Relaxed structures from a DFT study of these cases:
- a single Ru adatom on bare α-Al2O3(0001)
- a 2-atom Ru cluster on bare α-Al2O3(0001)
- a 3-atom Ru cluster on bare α-Al2O3(0001)
- a 4-atom Ru cluster on bare α-Al2O3(0001)
- a 5-atom Ru cluster on bare α-Al2O3(0001)
- a 6-atom Ru cluster on bare α-Al2O3(0001)

They can include metastable forms and reference structures, such as a clean host or a free molecule. Learned potentials proposed many of the starting structures, and made any amorphous part.

A slab (Al56O84Ru3, net moment 6 μB), relaxed in PBEsol with the first 35 atoms held:
143
Lattice="12.5758 0 0 -6.2879 10.891 0 0 0 25.3" pbc="T T F"
Al 0.001 0 2
Al 8.085 1.556 2
Al 3.594 3.112 2
Al -0.897 4.668 2
Al 7.187 6.224 2
Al 2.696 7.78 2
Al -1.796 9.336 2
O 11.002 0.59 2.137
O 1.299 1.069 2.137
O 3.871 1.453 2.137
O 6.511 2.146 2.137
O 9.383 2.625 2.137
O -0.621 3.009 2.137
O 2.019 3.702 2.137
O 4.892 4.181 2.137
O 7.464 4.565 2.137
O -2.472 5.258 2.137
O 0.401 5.737 2.137
O 2.972 6.121 2.137
O 5.612 6.814 2.137
O -4.091 7.293 2.137
O -1.519 7.677 2.137
O 1.121 8.369 2.137
O 3.994 8.848 2.137
O 6.565 9.233 2.137
O -3.37 9.925 2.137
O -0.498 10.404 2.137
O 2.074 10.789 2.137
Al 5.39 1.038 3.002
Al 0.899 2.593 3.002
Al 8.984 4.149 3.002
Al 4.492 5.705 3.002
Al 0.001 7.261 3.002
Al -4.49 8.817 3.002
Al 3.594 10.373 3.002
Al 2.698 0.522 3.288
Al 10.779 2.079 3.299
Al 6.29 3.629 3.294
Al 1.793 5.186 3.297
Al -2.691 6.735 3.295
Al 5.386 8.298 3.297
Al 0.902 9.855 3.298
O 4.272 0.05 4.29
O 6.794 0.558 4.297
O 9.6 0.932 4.303
O -0.224 1.627 4.282
O 2.294 2.111 4.272
O 5.109 2.49 4.275
O 7.871 3.181 4.292
O 10.375 3.679 4.286
O 0.609 4.05 4.288
O 3.382 4.738 4.28
O 5.89 5.226 4.291
O 8.69 5.617 4.305
O -1.112 6.284 4.29
O 1.408 6.781 4.299
O 4.205 7.16 4.295
O 6.968 7.838 4.301
O -3.088 8.337 4.285
O -0.273 8.706 4.283
O 2.487 9.401 4.298
O 5.011 9.888 4.314
O -4.788 10.258 4.286
Al 3.59 3.11 5.144
Al -0.003 0.032 5.191
Al 8.089 1.567 5.204
Al -0.905 4.665 5.202
Al 7.168 6.21 5.21
Al 2.699 7.783 5.202
Al -1.768 9.319 5.179
Al -4.491 8.805 5.516
Al 5.41 1.032 5.616
Al 0.886 2.616 5.629
Al 8.989 4.151 5.608
Al 4.484 5.702 5.596
Al 0.013 7.247 5.606
Al 3.592 10.377 5.617
O 1.102 0.947 6.437
O 3.878 1.67 6.425
O 2.217 3.607 6.447
O 8.361 0.106 6.516
O 11.194 0.467 6.513
O 6.69 2.047 6.488
O 9.197 2.538 6.519
O -0.636 3.227 6.474
O 4.717 4.082 6.492
O 7.475 4.784 6.506
O -2.304 5.15 6.508
O 0.221 5.636 6.508
O 2.992 6.316 6.526
O 5.77 6.688 6.508
O 8.296 7.256 6.546
O -1.5 7.875 6.485
O 1.295 8.257 6.511
O 3.817 8.758 6.514
O -3.24 9.789 6.495
O -0.702 10.285 6.484
O 6.678 9.4 6.613
Al 2.694 0.55 7.328
Al 10.807 2.087 7.539
Al 6.284 3.616 7.498
Al 1.778 5.146 7.527
Al -2.67 6.724 7.534
Al 0.875 9.875 7.53
Al 5.375 8.293 7.559
Al 3.575 3.101 7.702
Al 0.013 0.071 7.838
Al 8.052 1.548 7.807
Al -0.867 4.629 7.808
Al 7.167 6.204 7.829
Al 2.676 7.784 7.796
Al -1.779 9.316 7.776
Al -4.521 8.786 8.212
O 2.405 1.978 8.49
O 0.646 4.195 8.645
O -2.932 8.235 8.604
O -2.202 10.884 8.58
O 6.897 0.463 8.67
O 9.596 1.153 8.667
O -0.35 1.589 8.661
O 5.073 2.681 8.657
O 7.653 3.076 8.675
O -2.013 3.553 8.682
O 3.194 4.585 8.669
O 6.045 5.085 8.668
Al 4.469 5.71 8.702
O 8.706 5.801 8.659
O -1.293 6.169 8.672
O 1.586 6.65 8.673
O 4.192 7.381 8.684
O 6.767 7.736 8.655
O -0.281 8.918 8.679
O 2.277 9.314 8.67
O 5.185 9.806 8.671
O -4.705 10.478 8.665
Al 8.978 4.135 8.756
Al 0.005 7.247 8.791
Al 3.594 10.379 8.785
Al 5.359 1.029 9.231
Al 0.936 2.607 9.332
Ru 2.768 0.544 10.267
Ru 4.065 2.569 10.729
Ru 1.9 2.107 11.631

A slab (Al56O84Ru3, net moment 6 μB), relaxed in rev-vdW-DF2 with the first 35 atoms held:
143
Lattice="12.5758 0 0 -6.2879 10.891 0 0 0 25.3" pbc="T T F"
Al 0.001 0 2
Al 8.085 1.556 2
Al 3.594 3.112 2
Al -0.897 4.668 2
Al 7.187 6.224 2
Al 2.696 7.78 2
Al -1.796 9.336 2
O 11.002 0.59 2.137
O 1.299 1.069 2.137
O 3.871 1.453 2.137
O 6.511 2.146 2.137
O 9.383 2.625 2.137
O -0.621 3.009 2.137
O 2.019 3.702 2.137
O 4.892 4.181 2.137
O 7.464 4.565 2.137
O -2.472 5.258 2.137
O 0.401 5.737 2.137
O 2.972 6.121 2.137
O 5.612 6.814 2.137
O -4.091 7.293 2.137
O -1.519 7.677 2.137
O 1.121 8.369 2.137
O 3.994 8.848 2.137
O 6.565 9.233 2.137
O -3.37 9.925 2.137
O -0.498 10.404 2.137
O 2.074 10.789 2.137
Al 5.39 1.038 3.002
Al 0.899 2.593 3.002
Al 8.984 4.149 3.002
Al 4.492 5.705 3.002
Al 0.001 7.261 3.002
Al -4.49 8.817 3.002
Al 3.594 10.373 3.002
Al 2.698 0.521 3.295
Al 10.779 2.079 3.306
Al 6.29 3.629 3.301
Al 1.794 5.187 3.303
Al -2.692 6.736 3.303
Al 5.386 8.298 3.304
Al 0.902 9.855 3.305
O 4.271 0.05 4.3
O 6.796 0.558 4.306
O 9.601 0.932 4.31
O -0.223 1.626 4.291
O 2.296 2.111 4.282
O 5.11 2.49 4.285
O 7.87 3.18 4.302
O 10.377 3.678 4.296
O 0.61 4.051 4.298
O 3.38 4.737 4.29
O 5.89 5.225 4.299
O 8.69 5.616 4.314
O -1.113 6.286 4.3
O 1.408 6.782 4.307
O 4.205 7.16 4.304
O 6.968 7.838 4.311
O -3.088 8.336 4.297
O -0.274 8.709 4.293
O 2.486 9.4 4.305
O 5.012 9.886 4.323
O -4.787 10.26 4.298
Al -0.004 0.031 5.202
Al 8.091 1.566 5.215
Al 3.591 3.11 5.157
Al -0.904 4.668 5.211
Al 7.168 6.209 5.219
Al 2.698 7.782 5.211
Al -1.77 9.32 5.191
Al -4.492 8.805 5.541
Al 5.411 1.032 5.63
Al 0.886 2.616 5.642
Al 8.989 4.149 5.627
Al 4.482 5.703 5.616
Al 0.013 7.249 5.625
Al 3.592 10.376 5.634
O 3.879 1.668 6.448
O 8.359 0.105 6.532
O 11.194 0.469 6.528
O 1.106 0.95 6.457
O 6.689 2.047 6.509
O 9.201 2.532 6.533
O -0.638 3.224 6.492
O 2.215 3.606 6.47
O 4.716 4.078 6.508
O 7.469 4.78 6.522
O -2.3 5.152 6.522
O 0.222 5.635 6.523
O 2.984 6.315 6.539
O 5.773 6.693 6.521
O -1.504 7.878 6.502
O 1.297 8.263 6.527
O 3.818 8.753 6.529
O -3.236 9.796 6.515
O -0.697 10.288 6.505
O 8.3 7.247 6.563
O 6.667 9.402 6.631
Al 2.695 0.552 7.355
Al 6.283 3.616 7.514
Al 1.777 5.151 7.542
Al -2.669 6.723 7.546
Al 0.881 9.873 7.546
Al 10.805 2.086 7.553
Al 5.372 8.291 7.569
Al 3.576 3.102 7.724
Al 8.058 1.548 7.826
Al -0.868 4.632 7.826
Al 7.166 6.2 7.842
Al 2.675 7.783 7.813
Al -1.777 9.319 7.798
Al 0.008 0.07 7.855
Al -4.523 8.784 8.294
O 2.406 1.983 8.53
O -2.928 8.234 8.635
O -2.196 10.886 8.616
O 6.904 0.463 8.694
O 9.598 1.147 8.697
O -0.352 1.588 8.687
O 5.074 2.674 8.68
O 7.66 3.077 8.701
O -2.018 3.558 8.706
O 0.644 4.201 8.671
O 3.199 4.59 8.695
O 6.044 5.086 8.697
O 8.704 5.798 8.685
O -1.289 6.172 8.697
O 1.581 6.656 8.702
O 4.19 7.376 8.709
O 6.761 7.728 8.684
O -0.28 8.914 8.707
O 2.285 9.313 8.698
O 5.181 9.806 8.698
O -4.713 10.479 8.696
Al 4.471 5.71 8.813
Al 8.978 4.137 8.861
Al 0.005 7.248 8.887
Al 3.595 10.377 8.883
Al 5.369 1.029 9.259
Al 0.927 2.612 9.356
Ru 2.767 0.537 10.34
Ru 4.078 2.575 10.793
Ru 1.869 2.12 11.686

A slab (Al56O84Ru3, net moment 6 μB), relaxed in PBEsol with the first 35 atoms held:
143
Lattice="12.5758 0 0 -6.2879 10.891 0 0 0 25.3" pbc="T T F"
Al 0.001 0 2
Al 8.085 1.556 2
Al 3.594 3.112 2
Al -0.897 4.668 2
Al 7.187 6.224 2
Al 2.696 7.78 2
Al -1.796 9.336 2
O 11.002 0.59 2.137
O 1.299 1.069 2.137
O 3.871 1.453 2.137
O 6.511 2.146 2.137
O 9.383 2.625 2.137
O -0.621 3.009 2.137
O 2.019 3.702 2.137
O 4.892 4.181 2.137
O 7.464 4.565 2.137
O -2.472 5.258 2.137
O 0.401 5.737 2.137
O 2.972 6.121 2.137
O 5.612 6.814 2.137
O -4.091 7.293 2.137
O -1.519 7.677 2.137
O 1.121 8.369 2.137
O 3.994 8.848 2.137
O 6.565 9.233 2.137
O -3.37 9.925 2.137
O -0.498 10.404 2.137
O 2.074 10.789 2.137
Al 5.39 1.038 3.002
Al 0.899 2.593 3.002
Al 8.984 4.149 3.002
Al 4.492 5.705 3.002
Al 0.001 7.261 3.002
Al -4.49 8.817 3.002
Al 3.594 10.373 3.002
Al 2.692 0.519 3.297
Al 10.782 2.073 3.298
Al 6.29 3.632 3.296
Al 1.796 5.186 3.293
Al -2.693 6.741 3.296
Al 5.392 8.302 3.296
Al 0.898 9.854 3.29
O 4.272 0.065 4.29
O 6.784 0.569 4.287
O 9.601 0.938 4.287
O -0.209 1.623 4.287
O 2.305 2.115 4.293
O 5.106 2.495 4.301
O 7.863 3.173 4.302
O 10.385 3.671 4.297
O 0.616 4.042 4.289
O 3.38 4.729 4.294
O 5.896 5.226 4.297
O 8.698 5.6 4.295
O -1.114 6.284 4.293
O 1.404 6.775 4.276
O 4.21 7.148 4.281
O 6.966 7.841 4.3
O -3.1 8.336 4.285
O -0.29 8.717 4.286
O 2.48 9.406 4.274
O 5 9.895 4.289
O -4.781 10.269 4.295
Al 2.698 7.784 5.143
Al -0.002 0.009 5.199
Al 8.093 1.553 5.184
Al 3.588 3.116 5.199
Al -0.888 4.662 5.198
Al 7.191 6.222 5.199
Al -1.81 9.327 5.175
Al 5.38 1.05 5.581
Al 0.899 2.591 5.599
Al 8.993 4.15 5.605
Al 4.497 5.704 5.59
Al -0.011 7.245 5.613
Al -4.502 8.819 5.603
Al 3.611 10.375 5.623
O 8.347 0.124 6.447
O 1.313 8.245 6.424
O 11.196 0.488 6.48
O 1.118 0.983 6.507
O 3.888 1.663 6.507
O 9.2 2.529 6.503
O -0.597 3.216 6.513
O 2.193 3.588 6.506
O 4.713 4.098 6.515
O 7.482 4.767 6.507
O -2.291 5.152 6.507
O 0.227 5.631 6.488
O 2.983 6.313 6.497
O 5.77 6.694 6.524
O 8.3 7.205 6.51
O -1.52 7.905 6.476
O 3.817 8.728 6.452
O 6.569 9.44 6.516
O -3.202 9.815 6.498
O -0.681 10.33 6.484
O 6.661 1.996 6.562
Al 0.9 9.827 7.325
Al 2.686 0.519 7.509
Al 10.789 2.063 7.514
Al 6.305 3.629 7.526
Al 1.787 5.193 7.501
Al -2.666 6.753 7.516
Al 5.369 8.33 7.525
Al 2.701 7.78 7.701
Al 8.132 1.527 7.796
Al 3.596 3.119 7.798
Al -0.885 4.701 7.8
Al 7.2 6.234 7.795
Al -1.792 9.325 7.771
Al 6.255 10.889 7.805
O 2.329 9.376 8.453
O 9.639 1.108 8.638
O -0.23 8.917 8.586
O -2.184 10.854 8.638
O 7.009 0.394 8.744
Al 5.41 1.042 8.67
O -0.402 1.528 8.674
O 2.485 2.002 8.663
Al 0.902 2.605 8.73
O 5.121 2.711 8.671
O 7.696 3.053 8.667
O -1.998 3.564 8.658
O 0.637 4.282 8.675
O 3.186 4.654 8.658
O 6.094 5.111 8.669
Al 4.511 5.717 8.661
O 8.724 5.82 8.663
O -1.267 6.235 8.652
O 1.581 6.722 8.665
O 4.183 7.388 8.66
O 6.769 7.753 8.667
O -2.9 8.233 8.67
O 5.122 9.797 8.677
O -4.775 10.488 8.661
Al 8.992 4.147 8.76
Al -4.492 8.821 8.752
Al -0.024 7.29 9.211
Al 3.594 10.388 9.235
Ru 1.399 9.702 10.294
Ru 1.783 7.447 10.85
Ru 1.124 8.888 12.512

A slab (Al56O84Ru3, net moment 6 μB), relaxed in rev-vdW-DF2 with the first 35 atoms held:
143
Lattice="12.5758 0 0 -6.2879 10.891 0 0 0 25.3" pbc="T T F"
Al 0.001 0 2
Al 8.085 1.556 2
Al 3.594 3.112 2
Al -0.897 4.668 2
Al 7.187 6.224 2
Al 2.696 7.78 2
Al -1.796 9.336 2
O 11.002 0.59 2.137
O 1.299 1.069 2.137
O 3.871 1.453 2.137
O 6.511 2.146 2.137
O 9.383 2.625 2.137
O -0.621 3.009 2.137
O 2.019 3.702 2.137
O 4.892 4.181 2.137
O 7.464 4.565 2.137
O -2.472 5.258 2.137
O 0.401 5.737 2.137
O 2.972 6.121 2.137
O 5.612 6.814 2.137
O -4.091 7.293 2.137
O -1.519 7.677 2.137
O 1.121 8.369 2.137
O 3.994 8.848 2.137
O 6.565 9.233 2.137
O -3.37 9.925 2.137
O -0.498 10.404 2.137
O 2.074 10.789 2.137
Al 5.39 1.038 3.002
Al 0.899 2.593 3.002
Al 8.984 4.149 3.002
Al 4.492 5.705 3.002
Al 0.001 7.261 3.002
Al -4.49 8.817 3.002
Al 3.594 10.373 3.002
Al 2.693 0.519 3.305
Al 10.782 2.074 3.305
Al 6.29 3.632 3.304
Al 1.796 5.185 3.301
Al -2.694 6.741 3.304
Al 5.392 8.301 3.304
Al 0.898 9.854 3.297
O 4.271 0.067 4.3
O 6.786 0.568 4.298
O 9.6 0.938 4.297
O -0.211 1.622 4.298
O 2.304 2.115 4.303
O 5.106 2.496 4.31
O 7.862 3.174 4.31
O 10.385 3.67 4.305
O 0.616 4.044 4.3
O 3.379 4.73 4.304
O 5.896 5.226 4.306
O 8.698 5.601 4.304
O -1.115 6.284 4.304
O 1.403 6.775 4.286
O 4.21 7.151 4.292
O 6.967 7.841 4.308
O -3.097 8.336 4.296
O -0.289 8.717 4.295
O 2.479 9.404 4.286
O 5 9.895 4.299
O -4.778 10.27 4.305
Al 0 0.007 5.208
Al 8.092 1.554 5.196
Al 3.588 3.116 5.208
Al -0.892 4.661 5.208
Al 7.191 6.222 5.208
Al 2.697 7.782 5.157
Al -1.808 9.33 5.187
Al 5.382 1.052 5.605
Al 0.898 2.591 5.62
Al 8.991 4.15 5.624
Al 4.498 5.705 5.613
Al -0.011 7.245 5.627
Al -4.499 8.819 5.623
Al 3.61 10.376 5.636
O 1.31 8.248 6.448
O 8.347 0.12 6.472
O 11.194 0.49 6.5
O 1.12 0.977 6.523
O 3.881 1.663 6.523
O 9.201 2.527 6.519
O -0.604 3.216 6.529
O 2.194 3.592 6.524
O 4.715 4.091 6.531
O 7.477 4.767 6.524
O -2.291 5.154 6.521
O 0.228 5.632 6.509
O 2.977 6.315 6.514
O 5.777 6.702 6.537
O 8.304 7.2 6.527
O -1.522 7.901 6.496
O 3.816 8.731 6.477
O 6.568 9.439 6.531
O -3.198 9.819 6.515
O -0.679 10.325 6.502
O 6.67 2.006 6.571
Al 0.899 9.827 7.352
Al 2.688 0.519 7.522
Al 10.787 2.065 7.529
Al 6.303 3.629 7.537
Al 1.789 5.192 7.517
Al -2.67 6.749 7.53
Al 5.373 8.326 7.538
Al 2.701 7.778 7.726
Al 8.126 1.532 7.815
Al 3.596 3.119 7.814
Al -0.889 4.696 7.818
Al 7.197 6.233 7.811
Al -1.791 9.327 7.791
Al 6.26 10.889 7.822
O 2.326 9.371 8.502
O -0.233 8.912 8.617
O 9.634 1.107 8.663
O -0.397 1.528 8.702
O 2.483 2.006 8.694
O 5.118 2.708 8.701
O 7.697 3.058 8.697
O -2.003 3.566 8.69
O 0.634 4.277 8.704
O 3.189 4.652 8.691
O 6.089 5.114 8.698
O 8.718 5.815 8.691
O -1.271 6.228 8.675
O 1.577 6.722 8.694
O 4.185 7.383 8.689
O 6.775 7.752 8.698
O -2.903 8.235 8.699
O 5.127 9.797 8.7
O -4.773 10.483 8.69
O -2.182 10.854 8.673
O 7.004 0.403 8.78
Al 5.402 1.043 8.808
Al 0.903 2.604 8.838
Al 4.508 5.717 8.792
Al 8.991 4.148 8.86
Al -4.491 8.82 8.854
Al -0.031 7.283 9.232
Al 3.601 10.39 9.256
Ru 1.404 9.697 10.368
Ru 1.761 7.415 10.924
Ru 1.103 8.876 12.599

A slab (Al56O84Ru4, net moment 8 μB), relaxed in r2SCAN+rVV10 with the first 35 atoms held:
144
Lattice="12.5758 0 0 -6.2879 10.891 0 0 0 25.3" pbc="T T F"
Al 0.001 0 2
Al 8.085 1.556 2
Al 3.594 3.112 2
Al -0.897 4.668 2
Al 7.187 6.224 2
Al 2.696 7.78 2
Al -1.796 9.336 2
O 11.002 0.59 2.137
O 1.299 1.069 2.137
O 3.871 1.453 2.137
O 6.511 2.146 2.137
O 9.383 2.625 2.137
O -0.621 3.009 2.137
O 2.019 3.702 2.137
O 4.892 4.181 2.137
O 7.464 4.565 2.137
O -2.472 5.258 2.137
O 0.401 5.737 2.137
O 2.972 6.121 2.137
O 5.612 6.814 2.137
O -4.091 7.293 2.137
O -1.519 7.677 2.137
O 1.121 8.369 2.137
O 3.994 8.848 2.137
O 6.565 9.233 2.137
O -3.37 9.925 2.137
O -0.498 10.404 2.137
O 2.074 10.789 2.137
Al 5.39 1.038 3.002
Al 0.899 2.593 3.002
Al 8.984 4.149 3.002
Al 4.492 5.705 3.002
Al 0.001 7.261 3.002
Al -4.49 8.817 3.002
Al 3.594 10.373 3.002
Al 2.696 0.521 3.289
Al 10.785 2.069 3.279
Al 6.282 3.631 3.283
Al 1.8 5.184 3.287
Al -2.692 6.747 3.286
Al 5.39 8.303 3.286
Al 0.898 9.85 3.278
O 4.269 0.062 4.277
O 6.782 0.554 4.258
O 9.596 0.948 4.269
O -0.213 1.623 4.278
O 2.296 2.121 4.278
O 5.102 2.493 4.278
O 7.876 3.178 4.27
O 10.386 3.679 4.282
O 0.613 4.048 4.281
O 3.389 4.729 4.284
O 5.92 5.224 4.307
O 8.685 5.599 4.296
O -1.125 6.273 4.3
O 1.4 6.776 4.282
O 4.217 7.148 4.281
O 6.97 7.853 4.282
O -3.089 8.336 4.288
O -0.293 8.696 4.276
O 2.483 9.39 4.274
O 4.996 9.901 4.286
O -4.779 10.271 4.29
Al 8.066 1.544 5.121
Al 0.002 0.015 5.191
Al 3.591 3.108 5.186
Al -0.879 4.651 5.195
Al 7.189 6.266 5.191
Al 2.708 7.769 5.167
Al -1.8 9.336 5.177
Al 8.988 4.141 5.51
Al 5.367 1.043 5.614
Al 0.909 2.588 5.594
Al 4.503 5.693 5.599
Al -0.011 7.248 5.58
Al -4.495 8.839 5.602
Al 3.619 10.367 5.607
O 8.365 0.117 6.392
O 6.702 2.04 6.43
O -0.689 10.273 6.419
O 11.181 0.499 6.467
O 1.112 0.981 6.497
O 3.856 1.673 6.457
O 9.199 2.567 6.499
O -0.605 3.219 6.478
O 2.193 3.594 6.482
O 4.721 4.079 6.491
O -2.356 5.114 6.529
O 0.2 5.641 6.491
O 2.987 6.324 6.479
O 5.808 6.678 6.498
O 8.292 7.207 6.478
O -1.49 7.881 6.521
O 1.291 8.25 6.461
O 3.802 8.733 6.465
O 6.563 9.446 6.492
O -3.193 9.818 6.492
O 7.567 4.686 6.604
Al 0.905 9.863 7.304
Al 2.718 0.531 7.511
Al 10.784 2.056 7.494
Al 6.254 3.57 7.53
Al 1.808 5.177 7.48
Al -2.705 6.779 7.523
Al 5.37 8.335 7.513
Al 8.058 1.503 7.654
Al 3.612 3.081 7.778
Al -0.903 4.649 7.798
Al 7.175 6.247 7.811
Al 2.712 7.8 7.753
Al -1.783 9.401 7.781
Al 6.26 10.888 7.782
Al 8.95 4.178 8.183
O 6.866 0.408 8.443
O 4.14 0.027 8.62
O 9.553 1.09 8.595
O 2.466 2.009 8.645
O 5.122 2.637 8.617
O 10.505 3.542 8.584
O 0.623 4.252 8.64
O 3.198 4.625 8.626
O 6.066 5.098 8.643
O 8.708 5.824 8.615
O -1.303 6.189 8.634
O 1.584 6.689 8.613
O 4.213 7.36 8.636
O 6.782 7.779 8.649
O -2.899 8.269 8.647
O 2.307 9.367 8.573
O 5.108 9.809 8.623
O -4.776 10.488 8.64
O -0.418 1.527 8.65
O 7.732 3.006 8.656
Al -0.003 7.246 8.733
O -0.233 8.938 8.665
Al 0.891 2.589 8.783
Al 4.491 5.696 8.781
Al -4.483 8.837 8.812
Al 5.408 1.05 9.287
Al 3.616 10.38 9.305
Ru 1.055 10.069 10.282
Ru 8.414 1.715 10.494
Ru 6.401 0.813 11.62
Ru 2.919 10.843 11.716

A slab (Al56O84Ru4, net moment 8 μB), relaxed in r2SCAN+rVV10 with the first 35 atoms held:
144
Lattice="12.5758 0 0 -6.2879 10.891 0 0 0 25.3" pbc="T T F"
Al 0.001 0 2
Al 8.085 1.556 2
Al 3.594 3.112 2
Al -0.897 4.668 2
Al 7.187 6.224 2
Al 2.696 7.78 2
Al -1.796 9.336 2
O 11.002 0.59 2.137
O 1.299 1.069 2.137
O 3.871 1.453 2.137
O 6.511 2.146 2.137
O 9.383 2.625 2.137
O -0.621 3.009 2.137
O 2.019 3.702 2.137
O 4.892 4.181 2.137
O 7.464 4.565 2.137
O -2.472 5.258 2.137
O 0.401 5.737 2.137
O 2.972 6.121 2.137
O 5.612 6.814 2.137
O -4.091 7.293 2.137
O -1.519 7.677 2.137
O 1.121 8.369 2.137
O 3.994 8.848 2.137
O 6.565 9.233 2.137
O -3.37 9.925 2.137
O -0.498 10.404 2.137
O 2.074 10.789 2.137
Al 5.39 1.038 3.002
Al 0.899 2.593 3.002
Al 8.984 4.149 3.002
Al 4.492 5.705 3.002
Al 0.001 7.261 3.002
Al -4.49 8.817 3.002
Al 3.594 10.373 3.002
Al 2.698 0.52 3.28
Al 10.778 2.076 3.28
Al 6.289 3.631 3.284
Al 1.796 5.186 3.286
Al -2.694 6.744 3.287
Al 5.391 8.296 3.28
Al 0.9 9.853 3.286
O 4.282 0.064 4.282
O 6.788 0.561 4.282
O 9.59 0.935 4.281
O -0.215 1.625 4.263
O 2.304 2.119 4.278
O 5.104 2.492 4.283
O 7.868 3.173 4.286
O 10.38 3.675 4.283
O 0.611 4.05 4.284
O 3.382 4.733 4.279
O 5.897 5.227 4.284
O 8.697 5.598 4.281
O -1.114 6.286 4.293
O 1.401 6.783 4.291
O 4.204 7.152 4.281
O 6.973 7.837 4.279
O -3.086 8.338 4.286
O -0.288 8.713 4.293
O 2.476 9.396 4.284
O 4.99 9.892 4.264
O -4.771 10.265 4.262
Al 0.002 0.001 5.106
Al 8.08 1.551 5.179
Al 3.593 3.118 5.174
Al -0.901 4.665 5.185
Al 7.193 6.222 5.176
Al 2.698 7.777 5.182
Al -1.796 9.341 5.185
Al 5.397 1.038 5.579
Al 0.903 2.606 5.603
Al 8.98 4.154 5.579
Al 4.489 5.699 5.579
Al -0.001 7.261 5.595
Al -4.48 8.809 5.601
Al 3.582 10.369 5.602
O 11.187 0.489 6.429
O 1.118 0.957 6.425
O 6.562 9.444 6.427
O 8.363 0.117 6.473
O 3.888 1.661 6.476
O 6.681 2.03 6.488
O 9.197 2.533 6.482
O -0.626 3.221 6.458
O 2.211 3.597 6.464
O 4.71 4.093 6.485
O 7.48 4.768 6.489
O -2.312 5.133 6.508
O 0.215 5.639 6.498
O 2.997 6.324 6.503
O 5.785 6.697 6.476
O 8.296 7.183 6.471
O -1.514 7.885 6.499
O 1.294 8.258 6.495
O 3.811 8.736 6.454
O -3.186 9.826 6.462
O -0.687 10.327 6.507
Al 2.698 0.536 7.41
Al 10.769 2.072 7.405
Al 5.395 8.289 7.399
Al 6.29 3.63 7.482
Al 1.794 5.169 7.496
Al -2.707 6.754 7.499
Al 0.913 9.858 7.497
Al -6.286 10.888 7.617
Al 8.103 1.535 7.771
Al 3.574 3.113 7.76
Al -0.879 4.643 7.779
Al 7.195 6.246 7.765
Al 2.704 7.803 7.773
Al -1.826 9.334 7.779
O -0.372 1.538 8.529
O 5.15 9.789 8.526
O -4.771 10.468 8.548
O 6.972 0.448 8.646
O 9.647 1.111 8.622
O 2.438 1.993 8.593
O 5.104 2.695 8.618
O 7.697 3.071 8.622
O -2.009 3.525 8.644
O 0.635 4.202 8.632
O 3.193 4.631 8.642
O 6.071 5.128 8.621
O 8.701 5.816 8.645
O -1.297 6.183 8.635
O 1.582 6.675 8.632
O 4.237 7.387 8.641
O 6.784 7.792 8.608
O -2.968 8.247 8.636
O -0.287 8.922 8.635
O 2.327 9.333 8.626
O -2.228 10.868 8.649
Al 5.388 1.033 8.713
Al 8.991 4.152 8.708
Al 4.489 5.71 8.723
Al 0 7.26 8.754
Al -4.511 8.813 9.13
Al 3.589 10.374 9.145
Al 0.929 2.592 9.16
Ru 11.827 1.179 10.577
Ru 5.552 9.503 10.639
Ru 1.405 0.071 10.664
Ru 12.525 0.011 12.566
